Relaxed surfaces of LaNi5Zn7 (Imm2)

Miller indices refer to the conventional cell with roughly a = 5.0 Å, b = 8.7 Å, c = 8.6 Å. A slab's termination, or an adsorbate's site, needn't be the most stable one. Unless it was free, the lattice is the bulk crystal's, which may come from another functional.

A (001) slab (2 La, 10 Ni and 14 Zn atoms), relaxed in RPBE with the first 12 atoms held:
26
Lattice="5.0946 0 0 0 8.7576 0 0 0 23.0631" pbc="T T F"
Zn 2.547 0 9.967
Ni 1.282 2.186 10.131
Ni 3.812 2.186 10.131
Ni 1.282 6.572 10.131
Ni 3.812 6.572 10.131
Ni 0 4.379 10.319
Zn 0 0 10.895
La 2.547 4.379 12.168
Zn 0 2.455 12.271
Zn 0 6.303 12.271
Zn 2.547 1.313 12.407
Zn 2.547 7.444 12.407
La 0 0 7.782
Zn 2.547 1.975 7.894
Zn 2.547 6.783 7.894
Zn 0 3.079 8.116
Zn 0 5.678 8.116
Zn 2.547 4.379 9.18
Zn 0 0 14.447
Ni 2.547 0 14.45
Ni 1.305 2.233 14.364
Ni 3.79 2.233 14.364
Ni 1.305 6.524 14.364
Ni 3.79 6.524 14.364
Zn 0 4.379 14.493
Zn 2.547 4.379 15.221

A (001) slab (2 La, 10 Ni and 14 Zn atoms), relaxed in RPBE with the first 13 atoms held:
26
Lattice="5.0946 0 0 0 8.7576 0 0 0 23.0631" pbc="T T F"
La 0 0 6.532
Zn 2.547 1.975 6.644
Zn 2.547 6.783 6.644
Zn 0 3.079 6.866
Zn 0 5.678 6.866
Zn 2.547 4.379 7.93
Zn 2.547 0 8.717
Ni 1.282 2.186 8.881
Ni 3.812 2.186 8.881
Ni 1.282 6.572 8.881
Ni 3.812 6.572 8.881
Ni 0 4.379 9.069
Zn 0 0 9.645
Zn 2.547 1.313 11.034
Zn 0 2.431 11.002
La 2.547 4.379 11.02
Zn 0 6.326 11.002
Zn 2.547 7.444 11.034
Zn 0 0 13.131
Ni 2.547 0 13.092
Ni 1.316 2.229 13.066
Ni 3.779 2.229 13.066
Ni 1.316 6.528 13.066
Ni 3.779 6.528 13.066
Zn 0 4.379 13.257
Zn 2.547 4.379 14.016

A (001) slab (2 La, 10 Ni and 14 Zn atoms), relaxed in RPBE with the first 13 atoms held:
26
Lattice="5.0946 0 0 0 8.7576 0 0 0 23.0631" pbc="T T F"
Zn 2.547 4.379 6.592
Zn 0 4.379 7.32
Zn 0 0 7.366
Ni 2.547 0 7.363
Ni 1.305 2.233 7.449
Ni 3.79 2.233 7.449
Ni 1.305 6.524 7.449
Ni 3.79 6.524 7.449
Zn 2.547 1.313 9.406
Zn 2.547 7.444 9.406
Zn 0 2.455 9.543
Zn 0 6.303 9.543
La 2.547 4.379 9.645
Zn 0 0 10.976
Ni 0 4.379 11.428
Ni 1.281 2.172 11.641
Ni 3.814 2.172 11.641
Ni 1.281 6.585 11.641
Ni 3.814 6.585 11.641
Zn 2.547 0 11.879
Zn 2.547 4.379 12.624
Zn 0 3.08 13.651
Zn 0 5.677 13.651
Zn 2.547 1.98 13.894
Zn 2.547 6.777 13.894
La 0 0 14.069

A (001) slab with CO2H added as an adsorbate (1 C, 1 H, 4 La, 20 Ni, 2 O and 28 Zn atoms), relaxed in RPBE with the first 26 atoms held:
56
Lattice="5.0946 8.7576 0 -5.0946 8.7576 0 0 0 23.0631" pbc="T T F"
Zn -2.547 4.379 6.592
Zn 2.547 4.379 6.592
Zn 0 4.379 7.32
Zn 0 13.136 7.32
Zn 0 0 7.366
Ni -3.79 6.524 7.449
Ni -1.305 6.524 7.449
Ni 1.305 6.524 7.449
Ni 3.79 6.524 7.449
Ni -2.547 8.758 7.363
Zn 0 8.758 7.366
Ni 2.547 8.758 7.363
Ni -3.79 10.991 7.449
Ni -1.305 10.991 7.449
Ni 1.305 10.991 7.449
Ni 3.79 10.991 7.449
Zn -2.547 7.444 9.406
Zn 2.547 7.444 9.406
Zn -2.547 10.071 9.406
Zn 2.547 10.071 9.406
Zn 0 2.455 9.543
Zn 0 6.303 9.543
Zn 0 11.213 9.543
Zn 0 15.06 9.543
La -2.547 4.379 9.645
La 2.547 4.379 9.645
Zn 0.002 17.507 11.014
Zn -0.009 8.748 11.084
Ni 0.001 4.377 11.402
Ni -0.007 13.148 11.398
Ni -3.814 6.576 11.635
Ni -1.294 6.56 11.622
Ni 1.283 6.571 11.61
Ni 3.812 6.582 11.61
Ni -3.806 10.919 11.62
Ni -1.3 10.929 11.612
Ni 1.277 10.915 11.686
Ni 3.818 10.903 11.687
Zn -2.548 8.751 11.889
Zn 2.539 8.753 11.898
Zn -2.558 13.106 12.625
Zn 2.538 13.151 12.647
Zn 0.044 3.122 13.603
Zn -0.005 5.73 13.626
Zn -0.058 11.876 13.585
Zn -0.005 14.476 13.639
Zn 2.551 6.727 13.814
Zn -2.542 6.833 13.868
Zn -2.546 10.715 13.879
Zn 2.559 10.839 13.885
La 5.022 8.805 14.139
La 0.086 8.813 14.269
C 2.444 9.67 15.682
O 1.392 9.391 16.323
O 3.642 9.497 16.408
H 3.405 9.09 17.272

A (001) slab with CO2H added as an adsorbate (1 C, 1 H, 4 La, 20 Ni, 2 O and 28 Zn atoms), relaxed in RPBE with the first 26 atoms held:
56
Lattice="5.0946 8.7576 0 -5.0946 8.7576 0 0 0 23.0631" pbc="T T F"
Zn -2.547 4.379 6.592
Zn 2.547 4.379 6.592
Zn 0 4.379 7.32
Zn 0 13.136 7.32
Zn 0 0 7.366
Ni -3.79 6.524 7.449
Ni -1.305 6.524 7.449
Ni 1.305 6.524 7.449
Ni 3.79 6.524 7.449
Ni -2.547 8.758 7.363
Zn 0 8.758 7.366
Ni 2.547 8.758 7.363
Ni -3.79 10.991 7.449
Ni -1.305 10.991 7.449
Ni 1.305 10.991 7.449
Ni 3.79 10.991 7.449
Zn -2.547 7.444 9.406
Zn 2.547 7.444 9.406
Zn -2.547 10.071 9.406
Zn 2.547 10.071 9.406
Zn 0 2.455 9.543
Zn 0 6.303 9.543
Zn 0 11.213 9.543
Zn 0 15.06 9.543
La -2.547 4.379 9.645
La 2.547 4.379 9.645
Zn -5.088 8.758 11.053
Zn -0.009 8.758 11.11
Ni -0.003 4.374 11.423
Ni -0.003 13.141 11.423
Ni -3.818 6.598 11.635
Ni -1.288 6.587 11.625
Ni 1.286 6.579 11.64
Ni 3.81 6.586 11.635
Ni -3.818 10.917 11.635
Ni -1.288 10.929 11.625
Ni 1.286 10.936 11.64
Ni 3.81 10.929 11.635
Zn -2.549 8.758 11.877
Zn 2.542 8.758 11.85
Zn -2.559 4.501 12.623
Zn -2.559 13.014 12.623
Zn 0.036 3.073 13.637
Zn -0.036 5.695 13.625
Zn -0.036 11.82 13.625
Zn 0.036 14.443 13.637
Zn 2.561 6.556 13.838
Zn 2.561 10.96 13.838
Zn -2.539 6.922 13.887
Zn -2.539 10.593 13.887
La 4.838 8.758 14.227
La 0.28 8.758 14.343
C 2.53 8.758 15.864
O 1.452 8.758 16.522
O 3.7 8.758 16.64
H 3.465 8.758 17.594

A (001) slab with CO2H added as an adsorbate (1 C, 1 H, 4 La, 20 Ni, 2 O and 28 Zn atoms), relaxed in RPBE with the first 26 atoms held:
56
Lattice="5.0946 8.7576 0 -5.0946 8.7576 0 0 0 23.0631" pbc="T T F"
La 0 0 6.532
La 0 8.758 6.532
Zn -2.547 6.783 6.644
Zn 2.547 6.783 6.644
Zn -2.547 10.733 6.644
Zn 2.547 10.733 6.644
Zn 0 3.079 6.866
Zn 0 5.678 6.866
Zn 0 11.837 6.866
Zn 0 14.436 6.866
Zn -2.547 4.379 7.93
Zn 2.547 4.379 7.93
Zn -2.547 8.758 8.717
Zn 2.547 8.758 8.717
Ni -3.812 6.572 8.881
Ni -1.282 6.572 8.881
Ni 1.282 6.572 8.881
Ni 3.812 6.572 8.881
Ni -3.812 10.944 8.881
Ni -1.282 10.944 8.881
Ni 1.282 10.944 8.881
Ni 3.812 10.944 8.881
Ni 0 4.379 9.069
Ni 0 13.136 9.069
Zn 0 0 9.645
Zn 0 8.758 9.645
Zn -0.001 2.447 10.99
La -2.546 4.394 11.012
La 2.541 4.37 11.045
Zn 0.015 6.337 10.999
Zn -2.554 7.449 11.034
Zn -2.54 10.077 11.023
Zn 2.541 10.081 11.027
Zn 0.006 11.202 10.987
Zn -0.029 15.113 11.038
Zn 2.589 7.443 11.063
Zn 0.035 0.075 12.981
Ni -1.318 2.276 13.046
Ni -3.764 11.026 13.05
Ni -1.302 11.018 13.046
Ni -3.764 6.556 13.083
Ni -1.296 6.554 13.056
Ni 1.31 6.594 13.053
Ni -2.526 8.776 13.081
Zn 0.003 8.805 13.126
Ni 2.547 8.818 13.107
Ni 1.321 11.031 13.051
Zn 0.025 4.412 13.232
Zn -0.002 13.171 13.193
Ni 3.813 6.635 13.293
Zn -2.533 4.412 14.008
Zn -2.559 12.976 14.155
C 3.502 6.478 15.177
H 4.166 8.209 15.54
O 3.027 5.441 15.729
O 3.832 7.453 16.061

A (001) slab with CO2H added as an adsorbate (1 C, 1 H, 4 La, 20 Ni, 2 O and 28 Zn atoms), relaxed in RPBE with the first 26 atoms held:
56
Lattice="5.0946 8.7576 0 -5.0946 8.7576 0 0 0 23.0631" pbc="T T F"
Zn -2.547 4.379 6.592
Zn 2.547 4.379 6.592
Zn 0 4.379 7.32
Zn 0 13.136 7.32
Zn 0 0 7.366
Ni -3.79 6.524 7.449
Ni -1.305 6.524 7.449
Ni 1.305 6.524 7.449
Ni 3.79 6.524 7.449
Ni -2.547 8.758 7.363
Zn 0 8.758 7.366
Ni 2.547 8.758 7.363
Ni -3.79 10.991 7.449
Ni -1.305 10.991 7.449
Ni 1.305 10.991 7.449
Ni 3.79 10.991 7.449
Zn -2.547 7.444 9.406
Zn 2.547 7.444 9.406
Zn -2.547 10.071 9.406
Zn 2.547 10.071 9.406
Zn 0 2.455 9.543
Zn 0 6.303 9.543
Zn 0 11.213 9.543
Zn 0 15.06 9.543
La -2.547 4.379 9.645
La 2.547 4.379 9.645
Zn 0.007 8.758 11.183
Zn 5.088 8.758 11.183
Ni 0 4.379 11.429
Ni 0 13.136 11.429
Ni -3.811 6.582 11.627
Ni -1.284 6.582 11.627
Ni 1.282 6.567 11.612
Ni 3.812 6.567 11.612
Ni -3.811 10.933 11.627
Ni -1.284 10.933 11.627
Ni 1.282 10.948 11.612
Ni 3.812 10.948 11.612
Zn -2.547 8.758 11.884
Zn 2.547 8.758 11.947
Zn -2.547 4.464 12.62
Zn -2.547 13.051 12.62
Zn 0.024 3.051 13.627
Zn -0.024 5.707 13.627
Zn -0.024 11.809 13.627
Zn 0.024 14.464 13.627
Zn 2.547 6.648 13.791
Zn 2.547 10.867 13.791
Zn -2.547 6.888 13.875
Zn -2.547 10.627 13.875
La 0.16 8.758 14.457
La 4.934 8.758 14.457
O 1.413 8.758 16.522
O 3.682 8.758 16.522
C 2.547 8.758 17.095
H 2.547 8.758 18.204

A (001) slab (4 La, 20 Ni and 28 Zn atoms), relaxed in RPBE with the first 26 atoms held:
52
Lattice="5.0946 8.7576 0 -5.0946 8.7576 0 0 0 23.0631" pbc="T T F"
Zn -2.547 4.379 6.592
Zn 2.547 4.379 6.592
Zn 0 4.379 7.32
Zn 0 13.136 7.32
Zn 0 0 7.366
Ni -3.79 6.524 7.449
Ni -1.305 6.524 7.449
Ni 1.305 6.524 7.449
Ni 3.79 6.524 7.449
Ni -2.547 8.758 7.363
Zn 0 8.758 7.366
Ni 2.547 8.758 7.363
Ni -3.79 10.991 7.449
Ni -1.305 10.991 7.449
Ni 1.305 10.991 7.449
Ni 3.79 10.991 7.449
Zn -2.547 7.444 9.406
Zn 2.547 7.444 9.406
Zn -2.547 10.071 9.406
Zn 2.547 10.071 9.406
Zn 0 2.455 9.543
Zn 0 6.303 9.543
Zn 0 11.213 9.543
Zn 0 15.06 9.543
La -2.547 4.379 9.645
La 2.547 4.379 9.645
Zn 0 0 10.983
Zn 0 8.758 10.983
Ni 0 4.379 11.434
Ni 0 13.136 11.434
Ni -3.813 6.585 11.64
Ni -1.282 6.585 11.64
Ni 1.281 6.585 11.641
Ni 3.813 6.585 11.641
Ni -3.813 10.93 11.64
Ni -1.282 10.93 11.64
Ni 1.281 10.93 11.641
Ni 3.813 10.93 11.641
Zn -2.547 8.758 11.881
Zn 2.547 8.758 11.881
Zn -2.547 4.377 12.625
Zn 2.547 4.38 12.625
Zn 0 3.074 13.651
Zn 0 5.683 13.651
Zn 0 11.832 13.651
Zn 0 14.441 13.651
Zn -2.547 6.778 13.9
Zn 2.547 6.781 13.9
Zn -2.547 10.738 13.9
Zn 2.547 10.734 13.9
La -5.092 8.758 14.074
La -0.002 8.758 14.074

A (001) slab with H added as an adsorbate (1 H, 4 La, 20 Ni and 28 Zn atoms), relaxed in RPBE with the first 26 atoms held:
53
Lattice="5.0946 8.7576 0 -5.0946 8.7576 0 0 0 23.0631" pbc="T T F"
La 0 0 6.532
La 0 8.758 6.532
Zn -2.547 6.783 6.644
Zn 2.547 6.783 6.644
Zn -2.547 10.733 6.644
Zn 2.547 10.733 6.644
Zn 0 3.079 6.866
Zn 0 5.678 6.866
Zn 0 11.837 6.866
Zn 0 14.436 6.866
Zn -2.547 4.379 7.93
Zn 2.547 4.379 7.93
Zn -2.547 8.758 8.717
Zn 2.547 8.758 8.717
Ni -3.812 6.572 8.881
Ni -1.282 6.572 8.881
Ni 1.282 6.572 8.881
Ni 3.812 6.572 8.881
Ni -3.812 10.944 8.881
Ni -1.282 10.944 8.881
Ni 1.282 10.944 8.881
Ni 3.812 10.944 8.881
Ni 0 4.379 9.069
Ni 0 13.136 9.069
Zn 0 0 9.645
Zn 0 8.758 9.645
Zn -0.003 2.443 10.996
La 2.547 4.382 11.01
Zn -0.014 6.332 11.011
Zn 2.547 7.448 11.031
Zn -2.547 10.078 11.028
Zn 2.547 10.073 11.033
Zn 0.003 11.201 10.996
La 2.547 13.128 10.998
Zn 0.014 15.089 11.011
Zn -2.547 7.452 11.053
Ni -3.776 11.022 13.046
Ni -1.318 11.022 13.046
Zn -0.012 0.033 13.111
Ni 1.316 6.543 13.057
Ni 3.779 6.543 13.057
Ni -3.799 6.563 13.125
Ni -1.295 6.563 13.125
Ni -2.547 8.813 13.132
Zn 0.012 8.79 13.111
Ni 2.547 8.77 13.091
Ni 1.318 11.009 13.058
Ni 3.776 11.009 13.058
Zn -0.005 4.401 13.242
Zn 0.005 13.159 13.242
Zn 2.547 4.408 14.004
H -2.547 7.341 13.981
Zn 2.547 13.121 14.002

A (001) slab with H added as an adsorbate (1 H, 4 La, 20 Ni and 28 Zn atoms), relaxed in RPBE with the first 26 atoms held:
53
Lattice="5.0946 8.7576 0 -5.0946 8.7576 0 0 0 23.0631" pbc="T T F"
Zn -2.547 4.379 6.592
Zn 2.547 4.379 6.592
Zn 0 4.379 7.32
Zn 0 13.136 7.32
Zn 0 0 7.366
Ni -3.79 6.524 7.449
Ni -1.305 6.524 7.449
Ni 1.305 6.524 7.449
Ni 3.79 6.524 7.449
Ni -2.547 8.758 7.363
Zn 0 8.758 7.366
Ni 2.547 8.758 7.363
Ni -3.79 10.991 7.449
Ni -1.305 10.991 7.449
Ni 1.305 10.991 7.449
Ni 3.79 10.991 7.449
Zn -2.547 7.444 9.406
Zn 2.547 7.444 9.406
Zn -2.547 10.071 9.406
Zn 2.547 10.071 9.406
Zn 0 2.455 9.543
Zn 0 6.303 9.543
Zn 0 11.213 9.543
Zn 0 15.06 9.543
La -2.547 4.379 9.645
La 2.547 4.379 9.645
Zn 0.022 8.747 10.987
Zn 5.073 8.747 10.987
Ni -0.009 4.379 11.419
Ni 0.009 13.137 11.419
Ni -3.808 6.58 11.635
Ni -1.287 6.58 11.635
Ni 1.283 6.575 11.643
Ni 3.811 6.575 11.643
Ni 1.286 10.914 11.637
Ni 3.809 10.914 11.637
Ni -3.814 10.909 11.661
Ni -1.28 10.909 11.661
Zn -2.547 8.748 11.814
Zn 2.547 8.749 11.895
Zn 2.547 4.409 12.646
Zn 2.547 13.056 12.624
Zn -0.017 3.1 13.631
Zn 0.01 5.706 13.65
Zn 0.017 11.857 13.631
Zn -0.01 14.463 13.65
Zn -2.547 6.648 13.872
Zn 2.547 6.856 13.894
Zn 2.547 10.663 13.912
Zn -2.547 10.86 13.881
La -4.931 8.795 14.089
La -0.163 8.795 14.089
H -2.547 9.401 14.875

A (001) slab with H added as an adsorbate (1 H, 4 La, 20 Ni and 28 Zn atoms), relaxed in RPBE with the first 26 atoms held:
53
Lattice="5.0946 8.7576 0 -5.0946 8.7576 0 0 0 23.0631" pbc="T T F"
La 0 0 6.532
La 0 8.758 6.532
Zn -2.547 6.783 6.644
Zn 2.547 6.783 6.644
Zn -2.547 10.733 6.644
Zn 2.547 10.733 6.644
Zn 0 3.079 6.866
Zn 0 5.678 6.866
Zn 0 11.837 6.866
Zn 0 14.436 6.866
Zn -2.547 4.379 7.93
Zn 2.547 4.379 7.93
Zn -2.547 8.758 8.717
Zn 2.547 8.758 8.717
Ni -3.812 6.572 8.881
Ni -1.282 6.572 8.881
Ni 1.282 6.572 8.881
Ni 3.812 6.572 8.881
Ni -3.812 10.944 8.881
Ni -1.282 10.944 8.881
Ni 1.282 10.944 8.881
Ni 3.812 10.944 8.881
Ni 0 4.379 9.069
Ni 0 13.136 9.069
Zn 0 0 9.645
Zn 0 8.758 9.645
Zn 0.001 2.422 11.01
La 2.542 4.371 11.018
Zn 0.002 6.315 10.997
Zn -2.54 7.444 11.03
Zn 2.543 7.441 11.03
Zn -2.54 10.072 11.03
Zn 2.543 10.074 11.03
Zn 0.002 11.2 10.997
La 2.542 13.144 11.018
Zn 0.001 15.093 11.01
Ni -3.77 6.526 13.081
Ni -1.297 6.521 13.056
Ni 1.308 6.528 13.064
Ni 3.76 6.519 13.06
Ni -2.552 8.758 13.128
Zn -0.006 8.758 13.119
Ni 2.533 8.758 13.086
Zn 5.039 8.758 13.129
Ni -3.77 10.989 13.081
Ni -1.297 10.995 13.056
Ni 1.308 10.988 13.064
Ni 3.76 10.997 13.06
Zn 0.004 4.366 13.25
Zn 0.004 13.149 13.25
Zn -2.546 4.385 14.008
Zn -2.546 13.131 14.008
H -3.631 8.758 14.233

A (001) slab (2 La, 10 Ni and 14 Zn atoms), relaxed in r2SCAN with the first 12 atoms held:
26
Lattice="4.9651 0 0 0 8.5712 0 0 0 22.8931" pbc="T T F"
Zn 2.483 0 9.919
Ni 1.248 2.136 10.069
Ni 3.717 2.136 10.069
Ni 1.248 6.435 10.069
Ni 3.717 6.435 10.069
Ni 0 4.286 10.239
Zn 0 0 10.831
La 2.483 4.286 12.062
Zn 0 2.376 12.161
Zn 0 6.196 12.161
Zn 2.483 1.274 12.287
Zn 2.483 7.297 12.287
La 0 0 7.696
Zn 2.483 1.966 7.923
Zn 2.483 6.605 7.923
Zn 0 3.022 8.119
Zn 0 5.55 8.119
Zn 2.483 4.286 9.13
Ni 1.269 2.178 14.206
Ni 3.696 2.178 14.206
Ni 1.269 6.393 14.206
Ni 3.696 6.393 14.206
Zn 0 0 14.3
Ni 2.483 0 14.282
Zn 0 4.286 14.336
Zn 2.483 4.286 15.025

A (001) slab (2 La, 10 Ni and 14 Zn atoms), relaxed in r2SCAN with the first 13 atoms held:
26
Lattice="4.9651 0 0 0 8.5712 0 0 0 22.8931" pbc="T T F"
La 0 0 6.446
Zn 2.483 1.966 6.673
Zn 2.483 6.605 6.673
Zn 0 3.022 6.869
Zn 0 5.55 6.869
Zn 2.483 4.286 7.88
Zn 2.483 0 8.669
Ni 1.248 2.136 8.819
Ni 3.717 2.136 8.819
Ni 1.248 6.435 8.819
Ni 3.717 6.435 8.819
Ni 0 4.286 8.989
Zn 0 0 9.581
Zn 2.483 1.279 10.92
Zn 0 2.345 10.897
La 2.483 4.286 10.893
Zn 0 6.226 10.897
Zn 2.483 7.292 10.92
Ni 2.483 0 12.93
Ni 1.279 2.172 12.915
Ni 3.687 2.172 12.915
Ni 1.279 6.399 12.915
Ni 3.687 6.399 12.915
Zn 0 0 12.985
Zn 0 4.286 13.101
Zn 2.483 4.286 13.809

A (001) slab with CO2H added as an adsorbate (1 C, 1 H, 2 La, 10 Ni, 2 O and 14 Zn atoms), relaxed in r2SCAN with the first 13 atoms held:
30
Lattice="4.9651 0 0 0 8.5712 0 0 0 22.8931" pbc="T T F"
Zn 2.483 4.286 6.618
Zn 0 0 7.343
Zn 0 4.286 7.307
Ni 2.483 0 7.362
Ni 1.269 2.178 7.437
Ni 3.696 2.178 7.437
Ni 1.269 6.393 7.437
Ni 3.696 6.393 7.437
Zn 2.483 1.274 9.356
Zn 2.483 7.297 9.356
Zn 0 2.376 9.482
Zn 0 6.196 9.482
La 2.483 4.286 9.581
Zn 4.963 8.549 11.018
Ni 4.964 4.296 11.266
Ni 1.245 2.092 11.544
Ni 3.703 2.093 11.542
Ni 1.255 6.428 11.501
Ni 3.711 6.423 11.492
Zn 2.482 8.559 11.793
Zn 2.468 4.262 12.537
Zn 4.944 3.077 13.373
Zn 0.006 5.602 13.44
Zn 2.507 6.596 13.631
Zn 2.475 2.01 13.691
La 0.041 0.068 14.192
C 2.353 1.021 15.522
O 1.357 0.669 16.184
O 3.548 0.98 16.206
H 3.385 0.63 17.1

A (001) slab with CO2H added as an adsorbate (1 C, 1 H, 2 La, 10 Ni, 2 O and 14 Zn atoms), relaxed in r2SCAN with the first 13 atoms held:
30
Lattice="4.9651 0 0 0 8.5712 0 0 0 22.8931" pbc="T T F"
Zn 2.483 4.286 6.618
Zn 0 0 7.343
Zn 0 4.286 7.307
Ni 2.483 0 7.362
Ni 1.269 2.178 7.437
Ni 3.696 2.178 7.437
Ni 1.269 6.393 7.437
Ni 3.696 6.393 7.437
Zn 2.483 1.274 9.356
Zn 2.483 7.297 9.356
Zn 0 2.376 9.482
Zn 0 6.196 9.482
La 2.483 4.286 9.581
Zn 4.959 0.019 11.033
Ni 4.96 4.275 11.267
Ni 1.244 2.145 11.514
Ni 3.709 2.156 11.488
Ni 1.236 6.467 11.54
Ni 3.688 6.475 11.524
Zn 2.48 0.015 11.826
Zn 2.433 4.299 12.525
Zn 4.901 5.514 13.371
Zn 4.958 2.992 13.454
Zn 2.527 1.98 13.642
Zn 2.5 6.596 13.667
La 0.11 8.528 14.214
C 2.042 6.919 15.654
H 3.295 5.564 16.027
O 1.213 7.699 16.174
O 2.692 6.143 16.524

A (001) slab with CO2H added as an adsorbate (1 C, 1 H, 2 La, 10 Ni, 2 O and 14 Zn atoms), relaxed in r2SCAN with the first 13 atoms held:
30
Lattice="4.9651 0 0 0 8.5712 0 0 0 22.8931" pbc="T T F"
Zn 2.483 4.286 6.618
Zn 0 0 7.343
Zn 0 4.286 7.307
Ni 2.483 0 7.362
Ni 1.269 2.178 7.437
Ni 3.696 2.178 7.437
Ni 1.269 6.393 7.437
Ni 3.696 6.393 7.437
Zn 2.483 1.274 9.356
Zn 2.483 7.297 9.356
Zn 0 2.376 9.482
Zn 0 6.196 9.482
La 2.483 4.286 9.581
Zn 0.001 0 11.002
Ni 0 4.286 11.304
Ni 1.249 2.109 11.529
Ni 3.715 2.112 11.526
Ni 1.249 6.462 11.529
Ni 3.715 6.46 11.526
Zn 2.485 0 11.737
Zn 2.479 4.286 12.507
Zn 4.962 3.021 13.44
Zn 4.962 5.55 13.44
Zn 2.485 2.016 13.66
Zn 2.485 6.555 13.66
La 0.041 0 14.229
C 2.335 0 15.566
O 1.315 0 16.29
O 3.518 0 16.27
H 3.347 0 17.227

A (001) slab with CO2H added as an adsorbate (1 C, 1 H, 2 La, 10 Ni, 2 O and 14 Zn atoms), relaxed in r2SCAN with the first 13 atoms held:
30
Lattice="4.9651 0 0 0 8.5712 0 0 0 22.8931" pbc="T T F"
La 0 0 6.446
Zn 2.483 1.966 6.673
Zn 2.483 6.605 6.673
Zn 0 3.022 6.869
Zn 0 5.55 6.869
Zn 2.483 4.286 7.88
Zn 2.483 0 8.669
Ni 1.248 2.136 8.819
Ni 3.717 2.136 8.819
Ni 1.248 6.435 8.819
Ni 3.717 6.435 8.819
Ni 0 4.286 8.989
Zn 0 0 9.581
Zn 2.51 1.269 10.941
Zn 4.959 2.305 10.922
La 2.481 4.272 10.916
Zn 0.005 6.195 10.872
Zn 2.484 7.27 10.902
Zn 0.045 8.44 12.827
Ni 1.29 2.074 12.923
Ni 1.3 6.305 12.887
Ni 3.699 6.31 12.88
Ni 2.51 8.485 12.932
Zn 0.018 4.209 13.029
Ni 3.746 2.024 13.083
Zn 2.476 4.398 13.967
C 3.369 2.132 14.919
H 4.007 0.408 15.304
O 2.885 3.161 15.457
O 3.646 1.161 15.793

A (001) slab with CO2H added as an adsorbate (1 C, 1 H, 2 La, 10 Ni, 2 O and 14 Zn atoms), relaxed in r2SCAN with the first 13 atoms held:
30
Lattice="4.9651 0 0 0 8.5712 0 0 0 22.8931" pbc="T T F"
Zn 2.483 4.286 6.618
Zn 0 0 7.343
Zn 0 4.286 7.307
Ni 2.483 0 7.362
Ni 1.269 2.178 7.437
Ni 3.696 2.178 7.437
Ni 1.269 6.393 7.437
Ni 3.696 6.393 7.437
Zn 2.483 1.274 9.356
Zn 2.483 7.297 9.356
Zn 0 2.376 9.482
Zn 0 6.196 9.482
La 2.483 4.286 9.581
Zn 0 0 11.187
Ni 0 4.286 11.334
Ni 1.248 2.135 11.503
Ni 3.717 2.135 11.503
Ni 1.248 6.437 11.503
Ni 3.717 6.437 11.503
Zn 2.483 0 11.825
Zn 2.482 4.286 12.5
Zn 0 2.983 13.45
Zn 0 5.588 13.45
Zn 2.483 1.978 13.618
Zn 2.483 6.593 13.618
La 0.003 0 14.621
O 1.397 0 16.506
O 3.619 0 16.553
C 2.496 0 17.1
H 2.473 0 18.202

A (001) slab (2 La, 10 Ni and 14 Zn atoms), relaxed in r2SCAN with the first 13 atoms held:
26
Lattice="4.9651 0 0 0 8.5712 0 0 0 22.8931" pbc="T T F"
Zn 2.483 4.286 6.618
Zn 0 0 7.343
Zn 0 4.286 7.307
Ni 2.483 0 7.362
Ni 1.269 2.178 7.437
Ni 3.696 2.178 7.437
Ni 1.269 6.393 7.437
Ni 3.696 6.393 7.437
Zn 2.483 1.274 9.356
Zn 2.483 7.297 9.356
Zn 0 2.376 9.482
Zn 0 6.196 9.482
La 2.483 4.286 9.581
Zn 0 0 10.964
Ni 0 4.286 11.327
Ni 1.246 2.126 11.526
Ni 3.719 2.126 11.526
Ni 1.246 6.445 11.526
Ni 3.719 6.445 11.526
Zn 2.483 0 11.794
Zn 2.483 4.286 12.509
Zn 0 3.016 13.467
Zn 0 5.556 13.467
Zn 2.483 1.964 13.689
Zn 2.483 6.607 13.689
La 0 0 14.045
